Relaxed surfaces of Ag13Zn2 (P-1)

Miller indices refer to the conventional cell with roughly a = 7.1 Å, b = 7.2 Å, c = 7.2 Å, alpha = 91.8°, beta = 119.0°, gamma = 118.6°. A slab's termination, or an adsorbate's site, needn't be the most stable one. Unless it was free, the lattice is the bulk crystal's, which may come from another functional.

A (100) slab (26 Ag and 4 Zn atoms), relaxed in r2SCAN:
30
Lattice="7.1052 0 0 -0.438 7.1272 0 0 0 24.2702" pbc="T T F"
Ag 0.969 6.69 7.554
Ag 3.639 1.367 7.716
Ag 5.965 4.593 8.088
Ag 1.094 2.336 8.427
Ag 6.138 0.378 8.63
Ag 3.431 5.899 8.566
Zn 1.127 4.767 9.431
Ag 3.56 3.406 9.528
Zn 6.102 2.699 10.017
Ag 1.378 0.153 10.32
Ag 4.104 0.825 10.529
Ag 5.607 5.399 10.729
Ag 1.309 2.973 11.387
Ag 2.894 5.428 11.524
Ag 6.428 0.847 12.062
Ag 4.477 3.071 12.208
Ag 0.468 5.617 12.746
Ag 2.491 0.945 12.883
Ag 4.861 5.647 13.541
Ag 6.801 3.093 13.741
Ag 2.422 3.765 13.95
Zn 4.803 1.219 14.253
Ag 0.24 0.513 14.742
Zn 2.234 6.279 14.839
Ag 4.767 3.54 15.64
Ag -0.069 5.146 15.704
Ag 2.706 1.582 15.843
Ag 4.502 6.452 16.182
Ag 0.161 2.552 16.555
Ag 2.392 4.356 16.716
